Relaxed surfaces of Ni5Ge2Si3 (P21/c)

Miller indices refer to the conventional cell with roughly a = 16.8 Å, b = 5.2 Å, c = 6.6 Å, beta = 120.4°. A slab's termination, or an adsorbate's site, needn't be the most stable one. Unless it was free, the lattice is the bulk crystal's, which may come from another functional.

A (100) slab (8 Ge, 20 Ni and 12 Si atoms), relaxed in r2SCAN:
40
Lattice="5.205 0 0 0 6.5972 0 0 0 27.5862" pbc="T T F"
Ge 0.92 2.088 7.083
Ge 1.682 5.386 7.083
Ni 0.045 0.115 8.103
Ni 2.558 3.413 8.103
Ni 2.49 0.782 8.344
Ni 0.112 4.08 8.344
Ge 4.259 2.102 8.974
Ge 3.548 5.401 8.974
Si 0.985 0.599 10.079
Si 1.617 3.898 10.079
Ni 2.622 1.954 10.863
Ni 5.185 5.253 10.863
Ni 0.035 2.535 11.178
Ni 2.568 5.833 11.178
Si 4.258 0.574 11.887
Si 3.55 3.873 11.887
Si 1.653 2.34 12.892
Si 0.949 5.639 12.892
Ni 2.635 0.376 13.642
Ni 5.172 3.674 13.642
Ni 0.033 0.967 13.945
Ni 2.57 4.266 13.945
Si 3.552 2.301 14.695
Si 4.256 5.6 14.695
Si 1.655 0.769 15.7
Si 0.947 4.067 15.7
Ni 5.17 2.107 16.408
Ni 2.637 5.405 16.408
Ni 2.583 2.687 16.723
Ni 0.02 5.986 16.723
Si 3.588 0.744 17.508
Si 4.22 4.042 17.508
Ge 0.946 2.539 18.613
Ge 1.657 5.838 18.613
Ni 5.093 0.561 19.242
Ni 2.715 3.86 19.242
Ni 2.647 1.228 19.483
Ni 5.16 4.527 19.483
Ge 4.285 2.554 20.503
Ge 3.523 5.852 20.503

A (100) slab with H added as an adsorbate (16 Ge, 1 H, 40 Ni and 24 Si atoms), relaxed in r2SCAN with the first 40 atoms held:
81
Lattice="5.205 6.5972 0 -5.205 6.5972 0 0 0 27.5862" pbc="T T F"
Ge 0.92 2.088 5.833
Ge -3.523 5.386 5.833
Ge 1.682 5.386 5.833
Ge 0.92 8.685 5.833
Ni 0.045 0.115 6.853
Ni -2.647 3.413 6.853
Ni 2.558 3.413 6.853
Ni 0.045 6.712 6.853
Ni 0.112 4.08 7.094
Ni -2.715 7.379 7.094
Ni 2.49 7.379 7.094
Ni 0.112 10.677 7.094
Ge -0.946 2.102 7.724
Ge -1.657 5.401 7.724
Ge 3.548 5.401 7.724
Ge -0.946 8.699 7.724
Si 1.617 3.898 8.829
Si -4.22 7.196 8.829
Si 0.985 7.196 8.829
Si 1.617 10.495 8.829
Ni -0.02 5.253 9.613
Ni -2.583 8.551 9.613
Ni 2.622 8.551 9.613
Ni -0.02 11.85 9.613
Ni 0.035 2.535 9.928
Ni -2.637 5.833 9.928
Ni 2.568 5.833 9.928
Ni 0.035 9.132 9.928
Si -1.655 3.873 10.637
Si -0.947 7.171 10.637
Si 4.258 7.171 10.637
Si -1.655 10.47 10.637
Si 1.653 2.34 11.642
Si -4.256 5.639 11.642
Si 0.949 5.639 11.642
Si 1.653 8.937 11.642
Ni -0.033 3.674 12.392
Ni -2.57 6.973 12.392
Ni 2.635 6.973 12.392
Ni -0.033 10.271 12.392
Ni 0.033 0.97 12.689
Ni -2.637 4.269 12.693
Ni 2.576 4.272 12.704
Ni 0.036 7.563 12.698
Si -1.661 2.299 13.438
Si -1.654 8.896 13.445
Si -0.954 5.604 13.451
Si 4.25 5.608 13.464
Si 0.957 4.081 14.449
Si 0.953 10.659 14.444
Si 1.666 7.342 14.454
Si -3.552 7.355 14.451
Ni -0.031 2.118 15.122
Ni -0.03 8.689 15.146
Ni -2.565 5.403 15.17
Ni 2.644 5.393 15.232
Ni 0.016 5.984 15.476
Ni -2.629 9.273 15.479
Ni 2.586 9.274 15.473
Ni 0.028 12.574 15.492
Si -0.96 10.608 16.243
Si -0.982 4.037 16.26
Si -1.616 7.341 16.271
Si 3.613 7.353 16.259
Ge 0.923 2.509 17.354
Ge -3.566 5.839 17.375
Ge 1.651 5.843 17.411
Ge 0.933 9.12 17.359
Ni 2.706 3.846 17.94
Ni -2.499 3.851 17.978
Ni -0.123 7.149 18.01
Ni -0.127 0.555 18.074
Ni -0.048 4.508 18.24
Ni -2.565 7.819 18.247
Ni 2.653 7.834 18.22
Ni -0.037 11.091 18.229
Ge -1.696 5.833 19.25
Ge 3.547 5.786 19.237
Ge -0.926 2.553 19.269
Ge -0.948 9.164 19.268
H 2.993 5.79 20.671

A (100) slab with H added as an adsorbate (16 Ge, 1 H, 40 Ni and 24 Si atoms), relaxed in r2SCAN with the first 40 atoms held:
81
Lattice="5.205 6.5972 0 -5.205 6.5972 0 0 0 27.5862" pbc="T T F"
Ge 0.92 2.088 5.833
Ge -3.523 5.386 5.833
Ge 1.682 5.386 5.833
Ge 0.92 8.685 5.833
Ni 0.045 0.115 6.853
Ni -2.647 3.413 6.853
Ni 2.558 3.413 6.853
Ni 0.045 6.712 6.853
Ni 0.112 4.08 7.094
Ni -2.715 7.379 7.094
Ni 2.49 7.379 7.094
Ni 0.112 10.677 7.094
Ge -0.946 2.102 7.724
Ge -1.657 5.401 7.724
Ge 3.548 5.401 7.724
Ge -0.946 8.699 7.724
Si 1.617 3.898 8.829
Si -4.22 7.196 8.829
Si 0.985 7.196 8.829
Si 1.617 10.495 8.829
Ni -0.02 5.253 9.613
Ni -2.583 8.551 9.613
Ni 2.622 8.551 9.613
Ni -0.02 11.85 9.613
Ni 0.035 2.535 9.928
Ni -2.637 5.833 9.928
Ni 2.568 5.833 9.928
Ni 0.035 9.132 9.928
Si -1.655 3.873 10.637
Si -0.947 7.171 10.637
Si 4.258 7.171 10.637
Si -1.655 10.47 10.637
Si 1.653 2.34 11.642
Si -4.256 5.639 11.642
Si 0.949 5.639 11.642
Si 1.653 8.937 11.642
Ni -0.033 3.674 12.392
Ni -2.57 6.973 12.392
Ni 2.635 6.973 12.392
Ni -0.033 10.271 12.392
Ni 0.039 0.97 12.687
Ni -2.636 4.269 12.704
Ni 2.573 4.279 12.681
Ni 0.024 7.57 12.696
Si -1.652 2.301 13.429
Si 4.269 5.604 13.443
Si -1.667 8.905 13.445
Si -0.956 5.604 13.464
Si 0.963 4.066 14.441
Si 1.645 7.374 14.44
Si -3.547 7.35 14.456
Si 0.939 10.667 14.46
Ni -0.038 2.103 15.124
Ni 2.643 5.421 15.12
Ni -0.042 8.705 15.148
Ni -2.573 5.4 15.203
Ni 0.027 5.978 15.492
Ni -2.623 9.272 15.494
Ni 2.586 9.284 15.456
Ni 0.017 12.569 15.49
Si -0.968 4.029 16.243
Si -1.606 7.344 16.299
Si 3.59 7.342 16.257
Si -1.025 10.643 16.303
Ge 0.94 2.492 17.32
Ge 1.687 5.778 17.349
Ge 0.953 9.122 17.311
Ge -3.546 5.845 17.418
Ni -0.133 0.536 18.012
Ni -2.484 3.85 17.951
Ni -0.067 7.132 17.996
Ni 2.697 3.802 18.104
Ni -0.031 4.487 18.223
Ni 2.631 7.788 18.233
Ni -2.53 7.841 18.307
Ni -0.039 11.089 18.255
Ge -0.941 2.533 19.229
Ge -1.627 5.848 19.253
Ge 3.511 5.805 19.27
H -2.571 9.178 19.271
Ge -0.635 9.052 19.448

A (100) slab with O added as an adsorbate (16 Ge, 40 Ni, 1 O and 24 Si atoms), relaxed in r2SCAN with the first 40 atoms held:
81
Lattice="5.205 6.5972 0 -5.205 6.5972 0 0 0 27.5862" pbc="T T F"
Ge 0.92 2.088 5.833
Ge -3.523 5.386 5.833
Ge 1.682 5.386 5.833
Ge 0.92 8.685 5.833
Ni 0.045 0.115 6.853
Ni -2.647 3.413 6.853
Ni 2.558 3.413 6.853
Ni 0.045 6.712 6.853
Ni 0.112 4.08 7.094
Ni -2.715 7.379 7.094
Ni 2.49 7.379 7.094
Ni 0.112 10.677 7.094
Ge -0.946 2.102 7.724
Ge -1.657 5.401 7.724
Ge 3.548 5.401 7.724
Ge -0.946 8.699 7.724
Si 1.617 3.898 8.829
Si -4.22 7.196 8.829
Si 0.985 7.196 8.829
Si 1.617 10.495 8.829
Ni -0.02 5.253 9.613
Ni -2.583 8.551 9.613
Ni 2.622 8.551 9.613
Ni -0.02 11.85 9.613
Ni 0.035 2.535 9.928
Ni -2.637 5.833 9.928
Ni 2.568 5.833 9.928
Ni 0.035 9.132 9.928
Si -1.655 3.873 10.637
Si -0.947 7.171 10.637
Si 4.258 7.171 10.637
Si -1.655 10.47 10.637
Si 1.653 2.34 11.642
Si -4.256 5.639 11.642
Si 0.949 5.639 11.642
Si 1.653 8.937 11.642
Ni -0.033 3.674 12.392
Ni -2.57 6.973 12.392
Ni 2.635 6.973 12.392
Ni -0.033 10.271 12.392
Ni 0.033 0.969 12.705
Ni -2.627 4.276 12.687
Ni 2.562 4.269 12.689
Ni 0.034 7.573 12.683
Si -0.944 5.607 13.44
Si 4.255 5.599 13.435
Si -1.668 8.9 13.432
Si -1.652 2.308 13.459
Si 1.647 7.368 14.446
Si 0.976 10.684 14.443
Si 0.93 4.062 14.457
Si -3.528 7.369 14.466
Ni 2.637 5.403 15.129
Ni -0.037 8.732 15.096
Ni -0.031 2.1 15.179
Ni -2.547 5.415 15.172
Ni 0.006 5.991 15.469
Ni -2.619 9.281 15.47
Ni 2.582 9.277 15.498
Ni 0.03 12.588 15.455
Si 3.583 7.331 16.244
Si -0.973 10.64 16.233
Si -0.996 4.044 16.324
Si -1.548 7.383 16.341
Ge -3.52 5.83 17.342
Ge 1.627 5.824 17.291
Ge 0.945 2.539 17.374
Ge 0.913 9.103 17.359
Ni -0.115 0.546 17.949
Ni 2.714 3.867 17.943
Ni -2.529 3.849 18.089
Ni -0.1 7.163 18.167
Ni 2.613 7.791 18.204
Ni -0.038 11.112 18.207
Ni -0.041 4.473 18.302
Ni -2.574 7.805 18.292
Ge -0.966 2.48 19.237
Ge 3.506 5.828 19.193
Ge -0.963 9.192 19.261
Ge -2.018 5.82 19.64
O -0.204 5.845 19.61

A (100) slab with O added as an adsorbate (16 Ge, 40 Ni, 1 O and 24 Si atoms), relaxed in r2SCAN with the first 40 atoms held:
81
Lattice="5.205 6.5972 0 -5.205 6.5972 0 0 0 27.5862" pbc="T T F"
Ge 0.92 2.088 5.833
Ge -3.523 5.386 5.833
Ge 1.682 5.386 5.833
Ge 0.92 8.685 5.833
Ni 0.045 0.115 6.853
Ni -2.647 3.413 6.853
Ni 2.558 3.413 6.853
Ni 0.045 6.712 6.853
Ni 0.112 4.08 7.094
Ni -2.715 7.379 7.094
Ni 2.49 7.379 7.094
Ni 0.112 10.677 7.094
Ge -0.946 2.102 7.724
Ge -1.657 5.401 7.724
Ge 3.548 5.401 7.724
Ge -0.946 8.699 7.724
Si 1.617 3.898 8.829
Si -4.22 7.196 8.829
Si 0.985 7.196 8.829
Si 1.617 10.495 8.829
Ni -0.02 5.253 9.613
Ni -2.583 8.551 9.613
Ni 2.622 8.551 9.613
Ni -0.02 11.85 9.613
Ni 0.035 2.535 9.928
Ni -2.637 5.833 9.928
Ni 2.568 5.833 9.928
Ni 0.035 9.132 9.928
Si -1.655 3.873 10.637
Si -0.947 7.171 10.637
Si 4.258 7.171 10.637
Si -1.655 10.47 10.637
Si 1.653 2.34 11.642
Si -4.256 5.639 11.642
Si 0.949 5.639 11.642
Si 1.653 8.937 11.642
Ni -0.033 3.674 12.392
Ni -2.57 6.973 12.392
Ni 2.635 6.973 12.392
Ni -0.033 10.271 12.392
Ni 0.037 0.966 12.701
Ni -2.632 4.266 12.705
Ni 2.562 4.264 12.696
Ni 0.033 7.572 12.686
Si -1.642 2.3 13.449
Si 4.253 5.597 13.434
Si -1.65 8.902 13.44
Si -0.947 5.609 13.453
Si 1.637 7.37 14.446
Si 0.931 4.073 14.455
Si -3.537 7.367 14.455
Si 0.945 10.67 14.454
Ni 2.632 5.412 15.138
Ni -0.024 2.104 15.187
Ni -2.562 5.403 15.171
Ni -0.047 8.714 15.16
Ni 0.007 5.99 15.496
Ni -2.623 9.309 15.452
Ni 2.586 9.295 15.463
Ni 0.017 12.587 15.451
Si 3.567 7.337 16.227
Si -0.976 4.034 16.284
Si -1.644 7.359 16.289
Si -0.993 10.658 16.264
Ge -3.543 5.839 17.342
Ge 1.656 5.821 17.343
Ge 0.962 9.158 17.35
Ge 0.972 2.539 17.403
Ni -0.127 0.558 17.916
Ni -2.485 3.878 18.027
Ni 2.732 3.866 18.023
Ni -0.085 7.176 17.965
Ni 2.64 7.821 18.206
Ni -0.035 11.136 18.225
Ni -0.023 4.505 18.277
Ni -2.571 7.796 18.306
Ge -0.925 2.512 19.24
Ge 3.539 5.876 19.23
Ge -0.886 9.13 19.242
Ge -1.552 5.828 19.314
O -2.611 6.874 20.17

A (100) slab (16 Ge, 40 Ni and 24 Si atoms), relaxed in r2SCAN with the first 40 atoms held:
80
Lattice="5.205 6.5972 0 -5.205 6.5972 0 0 0 27.5862" pbc="T T F"
Ge 0.92 2.088 5.833
Ge -3.523 5.386 5.833
Ge 1.682 5.386 5.833
Ge 0.92 8.685 5.833
Ni 0.045 0.115 6.853
Ni -2.647 3.413 6.853
Ni 2.558 3.413 6.853
Ni 0.045 6.712 6.853
Ni 0.112 4.08 7.094
Ni -2.715 7.379 7.094
Ni 2.49 7.379 7.094
Ni 0.112 10.677 7.094
Ge -0.946 2.102 7.724
Ge -1.657 5.401 7.724
Ge 3.548 5.401 7.724
Ge -0.946 8.699 7.724
Si 1.617 3.898 8.829
Si -4.22 7.196 8.829
Si 0.985 7.196 8.829
Si 1.617 10.495 8.829
Ni -0.02 5.253 9.613
Ni -2.583 8.551 9.613
Ni 2.622 8.551 9.613
Ni -0.02 11.85 9.613
Ni 0.035 2.535 9.928
Ni -2.637 5.833 9.928
Ni 2.568 5.833 9.928
Ni 0.035 9.132 9.928
Si -1.655 3.873 10.637
Si -0.947 7.171 10.637
Si 4.258 7.171 10.637
Si -1.655 10.47 10.637
Si 1.653 2.34 11.642
Si -4.256 5.639 11.642
Si 0.949 5.639 11.642
Si 1.653 8.937 11.642
Ni -0.033 3.674 12.392
Ni -2.57 6.973 12.392
Ni 2.635 6.973 12.392
Ni -0.033 10.271 12.392
Ni 0.031 0.97 12.699
Ni -2.638 4.268 12.698
Ni 2.567 4.268 12.697
Ni 0.031 7.568 12.697
Si -1.654 2.303 13.448
Si -0.952 5.602 13.441
Si 4.249 5.603 13.447
Si -1.656 8.902 13.446
Si 1.65 7.368 14.449
Si 0.942 10.67 14.449
Si 0.94 4.071 14.453
Si -3.556 7.373 14.45
Ni -0.042 2.112 15.166
Ni -2.574 5.413 15.154
Ni 2.63 5.409 15.168
Ni -0.041 8.709 15.159
Ni 0.011 5.993 15.469
Ni -2.628 9.289 15.474
Ni 2.574 9.291 15.472
Ni 0.012 12.589 15.474
Si -0.997 4.053 16.264
Si -1.624 7.347 16.265
Si 3.573 7.346 16.259
Si -0.987 10.644 16.256
Ge 0.932 2.557 17.367
Ge -3.554 5.845 17.361
Ge 1.638 5.846 17.371
Ge 0.933 9.135 17.363
Ni -0.119 0.573 17.977
Ni -2.511 3.864 17.992
Ni 2.709 3.872 17.979
Ni -0.13 7.162 18.004
Ni -0.067 4.54 18.244
Ni -2.575 7.837 18.234
Ni 2.636 7.829 18.242
Ni -0.049 11.128 18.234
Ge 3.525 5.864 19.246
Ge -0.937 2.568 19.254
Ge -1.709 5.865 19.271
Ge -0.936 9.162 19.251
